Relaxed structures from a DFT study of these cases:
- Sn in place of one Si atom in the top plane of the Si-terminated tetragonal WSi2(112) surface
- Sn in place of one Si atom 0.5 Å below the Si-terminated tetragonal WSi2(112) surface
- Sn in place of one Si atom 2.5 Å below the Si-terminated tetragonal WSi2(112) surface
- Sn in place of one Si atom 4.4 Å below the Si-terminated tetragonal WSi2(112) surface

They can include metastable forms, forms that only their symmetry keeps from distorting, and reference structures, such as a clean host or a free molecule. Many lattices were held, and may come from another functional. Learned potentials proposed many of the starting structures, and made any amorphous part.

A slab (47 Si, 1 Sn and 20 W atoms), relaxed in rev-vdW-DF2 with the first 20 atoms held:
68
Lattice="9.1245 0 0 -4.5622 9.0855 0 0 0 24" pbc="T T F"
Si 2.281 3.577 5.5
Si 6.843 3.577 5.5
Si -2.281 8.12 5.5
Si 2.281 8.12 5.5
Si 0 2.423 6.17
Si 4.562 2.423 6.17
Si 0 6.966 6.17
Si 4.562 6.966 6.17
W 2.281 1.302 6.821
W 6.843 1.302 6.821
W -2.281 5.844 6.821
W 2.281 5.844 6.821
Si 0 0.18 7.473
Si 4.562 0.18 7.473
Si 0 4.723 7.473
Si 4.562 4.723 7.473
Si 2.281 3.569 8.143
Si 6.843 3.569 8.143
Si -2.281 8.111 8.143
Si 2.281 8.111 8.143
W -0.001 2.437 8.811
W 4.563 2.438 8.811
W 0.001 6.98 8.809
W 4.561 6.98 8.809
Si 2.28 1.301 9.42
Si 6.843 1.302 9.42
Si -2.281 5.842 9.42
Si 2.28 5.843 9.419
Si 0.003 0.157 10.11
Si 4.563 0.157 10.11
Si -0.001 4.698 10.111
Si 4.567 4.698 10.111
W 2.282 3.57 10.755
W 6.844 3.569 10.769
W -2.281 8.11 10.751
W 2.283 8.114 10.759
Si -0.007 2.448 11.471
Si 4.57 2.449 11.472
Si 0.002 6.987 11.465
Si 4.562 6.987 11.464
Si 2.284 1.294 12.099
Si 6.845 1.303 12.102
Si -2.278 5.83 12.093
Si 2.284 5.836 12.101
W 0.012 0.155 12.722
W 4.556 0.155 12.72
W 0.006 4.701 12.729
W 4.563 4.701 12.728
Si 2.286 3.544 13.334
Si -2.277 8.091 13.342
Si 2.285 8.096 13.348
Si 6.843 3.559 13.452
Si 0.003 7.009 14.25
Si -0.024 2.464 14.283
Si 4.594 2.465 14.292
Si 4.56 7.007 14.252
W 6.849 1.228 14.632
W -2.274 5.851 14.644
W 2.287 1.27 14.661
W 2.287 5.806 14.663
Si -0.008 0.183 15.336
Si 4.552 0.182 15.334
Si -0.021 4.738 15.343
Si 4.587 4.735 15.343
Si 2.248 3.495 15.822
Si 2.206 8.031 15.848
Si -2.362 8.04 15.854
Sn 6.838 3.428 16.543

A slab (47 Si, 1 Sn and 20 W atoms), relaxed in rev-vdW-DF2 with the first 20 atoms held:
68
Lattice="9.1245 0 0 -4.5622 9.0855 0 0 0 24" pbc="T T F"
Si 2.281 3.577 5.5
Si 6.843 3.577 5.5
Si -2.281 8.12 5.5
Si 2.281 8.12 5.5
Si 0 2.423 6.17
Si 4.562 2.423 6.17
Si 0 6.966 6.17
Si 4.562 6.966 6.17
W 2.281 1.302 6.821
W 6.843 1.302 6.821
W -2.281 5.844 6.821
W 2.281 5.844 6.821
Si 0 0.18 7.473
Si 4.562 0.18 7.473
Si 0 4.723 7.473
Si 4.562 4.723 7.473
Si 2.281 3.569 8.143
Si 6.843 3.569 8.143
Si -2.281 8.111 8.143
Si 2.281 8.111 8.143
W 0 2.434 8.816
W 4.562 2.436 8.811
W 0 6.982 8.809
W 4.562 6.983 8.812
Si 2.279 1.298 9.419
Si 6.845 1.298 9.419
Si -2.281 5.844 9.416
Si 2.281 5.844 9.416
Si 0.002 0.158 10.136
Si 4.564 0.155 10.109
Si 0.002 4.698 10.105
Si 4.564 4.7 10.106
W 2.281 3.569 10.754
W 6.845 3.569 10.754
W -2.283 8.114 10.767
W 2.284 8.114 10.766
Si 0.001 2.437 11.466
Si 4.563 2.442 11.457
Si 0 6.989 11.451
Si 4.562 6.991 11.459
Si 2.292 1.294 12.101
Si 6.836 1.295 12.101
Si -2.279 5.839 12.088
Si 2.282 5.839 12.088
W 4.565 0.15 12.736
W 0.001 4.704 12.718
W 4.563 4.71 12.722
W 0.002 0.158 12.785
Si 2.278 3.548 13.342
Si 6.851 3.547 13.343
Si -2.315 8.104 13.373
Si 2.317 8.104 13.372
Si -0.002 2.435 14.249
Si 4.561 2.499 14.23
Si 0.002 6.976 14.168
Si 4.565 6.957 14.215
W 2.34 1.289 14.648
W 6.792 1.29 14.648
W -2.259 5.787 14.647
W 2.264 5.788 14.647
Si -0.01 4.677 15.328
Si 4.564 0.24 15.357
Si 4.55 4.733 15.352
Si 2.008 7.967 15.849
Sn 0.003 0.14 15.895
Si 2.232 3.484 15.857
Si 6.739 3.488 15.859
Si -2.013 7.965 15.85

A slab (47 Si, 1 Sn and 20 W atoms), relaxed in rev-vdW-DF2 with the first 20 atoms held:
68
Lattice="9.1245 0 0 -4.5622 9.0855 0 0 0 24" pbc="T T F"
Si 2.281 3.577 5.5
Si 6.843 3.577 5.5
Si -2.281 8.12 5.5
Si 2.281 8.12 5.5
Si 0 2.423 6.17
Si 4.562 2.423 6.17
Si 0 6.966 6.17
Si 4.562 6.966 6.17
W 2.281 1.302 6.821
W 6.843 1.302 6.821
W -2.281 5.844 6.821
W 2.281 5.844 6.821
Si 0 0.18 7.473
Si 4.562 0.18 7.473
Si 0 4.723 7.473
Si 4.562 4.723 7.473
Si 2.281 3.569 8.143
Si 6.843 3.569 8.143
Si -2.281 8.111 8.143
Si 2.281 8.111 8.143
W 0 2.436 8.808
W 4.563 2.437 8.811
W 0 6.98 8.818
W 4.562 6.983 8.808
Si 2.28 1.3 9.418
Si 6.844 1.299 9.417
Si -2.281 5.842 9.42
Si 2.28 5.842 9.42
Si 0.002 0.161 10.134
Si 4.564 0.151 10.109
Si 0.002 4.697 10.117
Si 4.564 4.695 10.107
W 2.289 3.573 10.759
W 6.838 3.572 10.76
W -2.277 8.109 10.767
W 2.279 8.108 10.767
Si 0.001 2.441 11.432
Si 4.563 6.972 11.427
Si 4.563 2.439 11.456
Si 0 6.989 11.475
Si 2.29 1.3 12.089
Si 6.838 1.3 12.088
Si -2.27 5.838 12.11
Si 2.274 5.837 12.109
W 0.003 0.158 12.706
W 4.565 0.159 12.727
W 4.565 4.707 12.732
W 0.003 4.683 12.754
Si 2.277 3.553 13.367
Si 6.854 3.553 13.369
Si -2.287 8.121 13.359
Si 2.29 8.119 13.356
Si 0.004 2.345 14.074
Si 4.566 6.974 14.095
Si 4.565 2.447 14.227
Si 0.004 7.016 14.319
W 2.337 1.274 14.654
W 6.796 1.269 14.65
W -2.281 5.827 14.676
W 2.29 5.825 14.674
Si 4.564 4.758 15.327
Si 4.567 0.15 15.355
Si 0 4.694 15.378
Si -2.359 8.095 15.795
Si 2.376 8.092 15.789
Si 2.416 3.514 15.901
Si 6.669 3.506 15.899
Sn 0 1.783 16.735

A slab (47 Si, 1 Sn and 20 W atoms), relaxed in rev-vdW-DF2 with the first 20 atoms held:
68
Lattice="9.1245 0 0 -4.5622 9.0855 0 0 0 24" pbc="T T F"
Si 2.281 3.577 5.5
Si 6.843 3.577 5.5
Si -2.281 8.12 5.5
Si 2.281 8.12 5.5
Si 0 2.423 6.17
Si 4.562 2.423 6.17
Si 0 6.966 6.17
Si 4.562 6.966 6.17
W 2.281 1.302 6.821
W 6.843 1.302 6.821
W -2.281 5.844 6.821
W 2.281 5.844 6.821
Si 0 0.18 7.473
Si 4.562 0.18 7.473
Si 0 4.723 7.473
Si 4.562 4.723 7.473
Si 2.281 3.569 8.143
Si 6.843 3.569 8.143
Si -2.281 8.111 8.143
Si 2.281 8.111 8.143
W 0.003 2.435 8.816
W 4.559 2.436 8.814
W 0.002 6.983 8.809
W 4.56 6.984 8.81
Si 2.281 1.302 9.423
Si 6.843 1.296 9.414
Si -2.282 5.845 9.417
Si 2.28 5.84 9.417
Si 0.006 0.158 10.113
Si 4.56 0.157 10.112
Si 0.004 4.702 10.112
Si 4.562 4.702 10.11
W 6.843 3.572 10.715
W 2.281 3.562 10.759
W -2.281 8.113 10.765
W 2.282 8.11 10.76
Si 4.566 2.45 11.474
Si 0.001 2.451 11.479
Si 0.006 6.992 11.465
Si 4.561 6.995 11.467
Si 6.844 1.216 12.085
Si 2.281 1.29 12.111
Si 2.285 5.846 12.098
Si -2.281 5.869 12.099
W 0.005 0.153 12.75
W 4.562 0.153 12.745
W 0.061 4.74 12.718
W 4.506 4.734 12.719
Si 2.277 3.542 13.36
Si -2.279 8.093 13.379
Si 2.282 8.071 13.381
Sn 6.859 3.506 13.458
Si 4.55 7.005 14.249
Si 4.509 2.409 14.326
Si 0.001 6.997 14.258
Si 0.033 2.4 14.389
W 2.291 1.25 14.686
W 2.292 5.784 14.684
W -2.278 5.878 14.718
W 6.841 1.156 14.752
Si -0.021 0.129 15.395
Si 4.522 0.127 15.38
Si -0.055 4.729 15.373
Si 4.552 4.753 15.355
Si 2.066 3.471 15.886
Si -2.442 8.036 15.923
Si 2.095 7.961 15.916
Si 6.42 3.368 16.152

A slab (47 Si, 1 Sn and 20 W atoms), relaxed in rev-vdW-DF2 with the first 20 atoms held:
68
Lattice="9.1245 0 0 -4.5622 9.0855 0 0 0 24" pbc="T T F"
Si 2.281 3.577 5.5
Si 6.843 3.577 5.5
Si -2.281 8.12 5.5
Si 2.281 8.12 5.5
Si 0 2.423 6.17
Si 4.562 2.423 6.17
Si 0 6.966 6.17
Si 4.562 6.966 6.17
W 2.281 1.302 6.821
W 6.843 1.302 6.821
W -2.281 5.844 6.821
W 2.281 5.844 6.821
Si 0 0.18 7.473
Si 4.562 0.18 7.473
Si 0 4.723 7.473
Si 4.562 4.723 7.473
Si 2.281 3.569 8.143
Si 6.843 3.569 8.143
Si -2.281 8.111 8.143
Si 2.281 8.111 8.143
W 0.012 2.436 8.809
W 4.551 2.435 8.806
W 0.001 6.981 8.803
W 4.561 6.983 8.797
Si 2.281 1.294 9.423
Si 6.845 1.294 9.422
Si -2.282 5.835 9.426
Si 2.281 5.846 9.417
Si -0.003 0.165 10.119
Si 4.572 0.163 10.118
Si -0.003 4.695 10.116
Si 4.568 4.698 10.104
W 6.851 3.557 10.712
W -2.276 8.089 10.743
W 2.277 3.565 10.758
W 2.283 8.123 10.755
Si -0.01 6.976 11.449
Si 4.573 6.979 11.446
Si -0.049 2.476 11.509
Si 4.612 2.463 11.479
Si 2.289 1.29 12.083
Si -2.291 5.701 12.113
Si 2.283 5.834 12.082
Si 6.854 1.376 12.181
W 4.561 0.146 12.724
W 0.023 0.155 12.723
W 4.509 4.728 12.699
W 0.043 4.737 12.778
Si 2.267 3.526 13.338
Si -2.286 8.05 13.275
Si 2.295 8.075 13.318
Si 4.734 2.456 14.096
Si -0.127 2.439 14.208
Si 0.058 6.999 14.199
Si 4.595 6.997 14.211
W 2.297 1.269 14.638
W -2.261 5.833 14.639
W 2.328 5.784 14.646
W 6.851 1.099 14.705
Si 0.089 0.176 15.322
Si 4.573 0.209 15.339
Si 4.656 4.742 15.296
Si 0.11 4.725 15.375
Si -2.014 7.993 15.724
Si 2.612 3.449 15.774
Si 2.471 7.96 15.823
Sn 6.73 3.192 16.452
Si -1.244 5.421 17.144

A slab (47 Si, 1 Sn and 20 W atoms), relaxed in rev-vdW-DF2 with the first 20 atoms held:
68
Lattice="9.1245 0 0 -4.5622 9.0855 0 0 0 24" pbc="T T F"
Si 2.281 3.577 5.5
Si 6.843 3.577 5.5
Si -2.281 8.12 5.5
Si 2.281 8.12 5.5
Si 0 2.423 6.17
Si 4.562 2.423 6.17
Si 0 6.966 6.17
Si 4.562 6.966 6.17
W 2.281 1.302 6.821
W 6.843 1.302 6.821
W -2.281 5.844 6.821
W 2.281 5.844 6.821
Si 0 0.18 7.473
Si 4.562 0.18 7.473
Si 0 4.723 7.473
Si 4.562 4.723 7.473
Si 2.281 3.569 8.143
Si 6.843 3.569 8.143
Si -2.281 8.111 8.143
Si 2.281 8.111 8.143
W 0 2.431 8.811
W 4.563 2.445 8.76
W 0 6.975 8.807
W 4.562 6.98 8.819
Si 2.284 1.305 9.43
Si 6.841 1.305 9.43
Si -2.278 5.848 9.424
Si 2.277 5.847 9.424
Si 4.565 0.091 10.083
Si 0.002 0.153 10.116
Si 0.002 4.708 10.111
Si 4.564 4.729 10.11
W 2.227 3.6 10.758
W 6.898 3.6 10.758
W -2.282 8.111 10.774
W 2.283 8.111 10.774
Si 0.001 2.445 11.475
Sn 4.564 2.403 11.544
Si 0.001 6.965 11.479
Si 4.564 6.995 11.482
Si 2.213 1.253 12.149
Si 6.916 1.253 12.148
Si -2.272 5.838 12.12
Si 2.278 5.839 12.121
W 0.001 0.143 12.769
W 4.562 0.052 12.802
W 0.004 4.692 12.759
W 4.565 4.783 12.798
Si 2.293 3.553 13.379
Si 6.839 3.553 13.378
Si -2.269 8.07 13.386
Si 2.279 8.071 13.387
Si 0.001 2.466 14.282
Si -0.005 6.975 14.279
Si 4.555 7.001 14.271
Si 4.564 2.486 14.474
W 2.285 1.257 14.697
W 6.851 1.259 14.696
W -2.277 5.791 14.702
W 2.289 5.795 14.702
Si 4.535 0.149 15.412
Si -0.026 0.183 15.396
Si -0.007 4.712 15.38
Si 4.557 4.733 15.424
Si 2.159 3.468 15.909
Si 6.834 3.473 15.914
Si -2.475 8.001 15.895
Si 2.123 8.009 15.902
